Relaxed surfaces of CuCrZrS4 (Imma)

Miller indices refer to the conventional cell with roughly a = 7.2 Å, b = 7.3 Å, c = 10.2 Å. A slab's termination, or an adsorbate's site, needn't be the most stable one. Unless it was free, the lattice is the bulk crystal's, which may come from another functional.

A (103) slab (16 Cr, 16 Cu, 64 S and 16 Zr atoms), relaxed in r2SCAN with the first 44 atoms held:
112
Lattice="7.2035 0 0 0 23.9718 0 0 0 27.2242" pbc="T T F"
Zr 1.801 0.576 11.394
Cr 0 6.569 11.394
Cr 3.602 6.569 11.394
Zr 5.403 12.562 11.394
Cr 0 18.555 11.394
Cr 3.602 18.555 11.394
Cu 1.801 10.366 11.819
Cu 5.403 22.352 11.819
S 1.801 8.083 12.073
S 5.403 8.064 12.115
S 1.801 20.05 12.115
S 5.403 20.069 12.073
S 0.005 2.184 12.232
S 3.597 2.184 12.232
S 3.606 14.169 12.232
S 7.199 14.169 12.232
Zr 1.801 3.86 12.922
Zr 5.403 15.846 12.922
S 0.005 5.537 13.612
S 3.597 5.537 13.612
S 3.606 17.523 13.612
S 7.199 17.523 13.612
S 1.801 11.643 13.729
S 5.403 23.629 13.729
S 5.403 11.623 13.771
S 1.801 23.609 13.771
Cu 5.403 9.34 14.025
Cu 1.801 21.326 14.025
Cr 0 1.152 14.45
Cr 3.602 1.152 14.45
Zr 1.801 7.145 14.45
Cr 0 13.138 14.45
Cr 3.602 13.138 14.45
Zr 5.403 19.131 14.45
Cu 5.403 4.949 14.875
Cu 1.801 16.935 14.875
S 5.403 2.666 15.129
S 1.801 14.652 15.129
S 1.801 2.647 15.171
S 5.403 14.633 15.171
S 0.005 8.752 15.288
S 3.597 8.752 15.288
S 3.606 20.738 15.288
S 7.199 20.738 15.288
S 6.892 4.347 7.23
S 3.29 16.333 7.23
S 5.368 10.629 7.645
S 1.771 10.673 7.644
S 1.766 22.615 7.645
S 5.372 22.659 7.644
Cu 2.032 8.689 8.521
Cu 5.634 20.675 8.521
Zr 5.778 5.847 8.606
Cr 0.025 11.946 8.585
Cr 3.495 11.956 8.583
Zr 2.177 17.833 8.605
Cr 3.627 23.932 8.585
Cr 7.096 23.942 8.583
Cu 0.972 3.767 8.931
Cu 4.574 15.753 8.931
S 5.349 1.464 8.996
S 3.727 7.35 8.996
S 1.747 13.45 8.996
S 0.125 19.336 8.996
S 1.719 1.573 9.064
S 5.32 13.559 9.064
S 0.103 7.652 9.188
S 3.705 19.638 9.188
Zr 5.313 9.289 9.685
Zr 1.711 21.275 9.685
S 7.145 10.844 10.624
S 3.603 10.894 10.647
S 3.543 22.83 10.624
S 0.001 22.88 10.647
S 1.763 5.045 10.657
S 5.365 17.031 10.657
S 5.419 4.979 10.838
S 1.817 16.965 10.838
Cu 5.409 2.652 10.892
Cu 1.807 14.637 10.892
Zr 1.856 10.386 16.105
Zr 5.458 22.372 16.105
S 0.016 0.148 16.743
S 3.649 0.125 16.695
S 5.389 6.259 16.715
S 0.047 12.11 16.695
S 3.618 12.134 16.743
S 1.787 18.245 16.715
S 1.727 6.151 16.802
S 5.328 18.137 16.802
Cu 1.571 3.848 17.188
Cu 5.173 15.834 17.188
Cu 5.441 10.99 17.346
Cu 1.839 22.976 17.346
Zr 5.44 1.843 17.39
Cr 7.186 7.806 17.361
Zr 1.838 13.829 17.39
Cr 3.584 19.792 17.361
Cr 3.602 7.694 17.58
Cr 0 19.68 17.58
S 3.426 3.06 18.325
S 5.46 9.033 18.299
S 1.755 9.128 18.254
S 7.028 15.046 18.325
S 1.859 21.019 18.299
S 5.357 21.114 18.254
S 6.93 3.43 18.606
S 3.329 15.416 18.606
Zr 4.895 4.936 18.695
Zr 1.294 16.922 18.695
S 3.692 6.636 19.766
S 0.09 18.622 19.766

A (211) slab (16 Cr, 16 Cu, 64 S and 16 Zr atoms, net moment 1.5 μB), relaxed in r2SCAN with the first 44 atoms held:
112
Lattice="12.4153 0 0 4.0561 13.7905 0 0 0 27.3291" pbc="T T F"
Cr 6.208 1.903 11.489
Zr 7.222 5.351 11.489
Zr 13.429 5.351 11.489
Cr 8.236 8.798 11.489
Zr 9.25 12.246 11.489
Zr 15.457 12.246 11.489
Cu 10.38 2.551 11.889
Cu 12.408 9.446 11.889
S 9.3 6.69 12.138
S 11.328 13.585 12.138
S 8.197 3.114 12.237
S 10.225 10.009 12.237
S 2.123 3.195 12.286
S 4.151 10.09 12.286
S 3.092 6.531 12.395
S 5.12 13.426 12.395
Cr 4.118 4.399 13.03
Cr 6.146 11.294 13.03
S 5.144 2.268 13.665
S 7.172 9.163 13.665
S 6.113 5.604 13.774
S 12.454 5.684 13.824
S 8.141 12.499 13.774
S 14.482 12.58 13.824
S 11.351 2.108 13.922
S 13.379 9.004 13.922
Cu 10.271 6.248 14.171
Cu 12.299 13.143 14.171
Cr 0 0 14.571
Zr 1.014 3.448 14.571
Zr 7.222 3.448 14.571
Cr 2.028 6.895 14.571
Zr 3.042 10.343 14.571
Zr 9.25 10.343 14.571
Cu 4.172 0.648 14.971
Cu 6.2 7.543 14.971
S 3.092 4.787 15.22
S 5.12 11.682 15.22
S 1.99 1.211 15.319
S 4.018 8.106 15.319
S 8.33 1.292 15.369
S 10.359 8.187 15.369
S 9.3 4.628 15.478
S 11.328 11.523 15.478
S 6.318 9.052 7.183
S 4.446 2.588 7.308
S 10.542 2.667 7.437
S 12.652 9.549 7.354
S 7.262 12.759 7.668
S 11.385 5.912 7.82
S 13.37 12.802 7.803
Zr 4.823 0.496 8.424
Zr 13.26 7.487 8.525
Cu 6.722 10.781 8.526
Zr 11.171 0.554 8.563
Cu 8.676 2.979 8.582
Cr 12.278 3.791 8.609
Zr 7.372 7.56 8.603
Cu 10.878 10.022 8.558
Cr 14.333 10.735 8.612
Cu 3.803 3.746 9.009
S 0.907 1.723 9.069
S 1.921 5.059 9.103
S 8.24 5.179 9.082
S 2.971 8.61 9.077
S 3.898 12.003 9.127
S 10.331 12.112 9.163
S 7.204 1.487 9.326
S 9.447 8.516 9.369
Cr 10.303 6.3 9.941
Cr 12.303 13.215 9.953
S 11.274 4.211 10.659
S 13.318 11.091 10.666
S 10.209 0.615 10.803
S 4.174 0.717 10.829
S 5.124 4.014 10.848
S 12.253 7.507 10.766
S 6.21 7.619 10.758
S 7.193 10.869 10.805
Cu 1.947 1.274 11.026
Cu 3.977 8.176 11.042
Cr 10.355 2.501 16.126
Cr 12.356 9.421 16.123
S 11.364 0.423 16.743
S 13.298 7.268 16.745
S 5.237 0.225 16.926
S 12.312 3.695 16.915
S 7.306 7.061 16.942
S 14.328 10.585 16.907
S 6.289 3.696 17.005
S 8.253 10.523 16.982
Cu 4.041 4.316 17.346
Cu 6.026 11.157 17.322
Cu 13.913 12.759 17.441
Cr 8.313 4.948 17.538
Cu 11.767 5.84 17.529
Zr 7.471 1.402 17.621
Zr 1.188 1.512 17.618
Zr 3.04 8.362 17.552
Zr 9.528 8.377 17.619
Cr 10.237 11.903 17.708
S 9.319 2.908 18.324
S 11.363 9.807 18.346
S 5.858 13.114 18.504
S 3.148 2.558 18.587
S 3.825 6.249 18.608
Cr 5.756 7.43 18.567
S 4.95 9.553 18.612
S 9.954 6.194 18.745
S 12.131 13.076 18.667
Cr 3.864 0.263 18.777
S 9.161 12.533 19.716

A (111) slab (12 Cr, 12 Cu, 48 S and 12 Zr atoms), relaxed in r2SCAN with the first 31 atoms held:
84
Lattice="10.2166 0 0 5.0791 11.3289 0 0 0 28.1697" pbc="T T F"
S 5.082 9.147 11.545
S 7.645 3.48 11.551
Cu 3.809 7.326 12.059
S 10.095 5.692 12.545
S 2.447 0.069 12.566
Cr 0 0 12.651
Cr 7.648 5.664 12.651
S 12.849 11.26 12.736
S 5.201 5.637 12.757
Cu 11.486 4.003 13.242
S 10.213 2.182 13.757
S 5.112 2.331 13.825
Zr 7.662 2.256 13.791
S 7.651 7.849 13.751
Zr 10.202 7.921 13.791
S 12.753 7.992 13.831
Cu 3.839 0.51 14.339
S 7.555 4.582 14.846
S 4.986 10.205 14.825
Cr 5.108 4.513 14.931
Cr 12.756 10.177 14.931
S 2.662 4.444 15.015
S 10.309 10.15 15.036
Cu 6.378 8.516 15.522
S 7.68 1.033 16.031
S 5.105 6.695 16.037
Zr 10.231 1.105 16.07
S 2.566 1.176 16.11
S 10.22 6.844 16.104
Zr 12.771 6.769 16.07
Cu 8.947 5.023 16.619
S 4.739 8.118 7.829
S 7.339 2.372 8.104
S 10.507 7.779 8.102
S 2.825 2.206 8.159
Cr 5.253 2.547 8.537
Cr 12.687 8.253 8.519
S 10.201 4.651 9.125
S 12.797 10.431 9.057
Cu 5.915 6.826 9.182
S 7.589 10.332 9.187
S 4.921 4.738 9.269
Cu 9.569 9.363 9.28
Zr 5.026 10.076 9.31
Zr 2.377 4.283 9.361
Cu 8.905 2.826 9.633
Cr 10.23 6.712 10.286
S 12.629 6.798 10.297
Cr 2.544 1.12 10.369
S 10.31 1.092 10.401
S 4.987 1.154 10.382
S 7.739 6.734 10.457
Cu 11.56 10.828 10.898
S 2.544 3.256 11.543
Zr 5.155 3.449 11.524
S 10.239 9.023 11.471
Zr 7.687 9.068 11.485
S 5 3.531 17.148
Cr 10.207 9.033 17.106
S 12.648 9.096 17.142
Cr 2.595 3.382 17.194
S 10.353 3.387 17.247
S 7.785 9.145 17.166
Cu 6.366 1.826 17.707
S 10.221 11.253 18.197
S 7.589 5.86 18.251
S 10.224 0.047 18.434
S 2.525 5.559 18.353
Zr 2.531 0.122 18.491
Zr 5.056 5.775 18.658
Cu 13.747 9.617 19.148
S 10.019 7.743 19.224
Cr 7.594 8.108 19.199
Cr 10.25 2.297 19.295
S 7.878 2.022 19.393
S 2.443 2.387 19.422
S 5.263 8.089 19.446
Cu 10.849 5.711 19.586
Zr 7.841 4.259 20.12
Zr 10.446 9.907 20.203
S 7.919 10.056 20.626
S 5.58 4.658 20.828
S 10.168 4.104 20.909
S 12.603 10.041 21.061
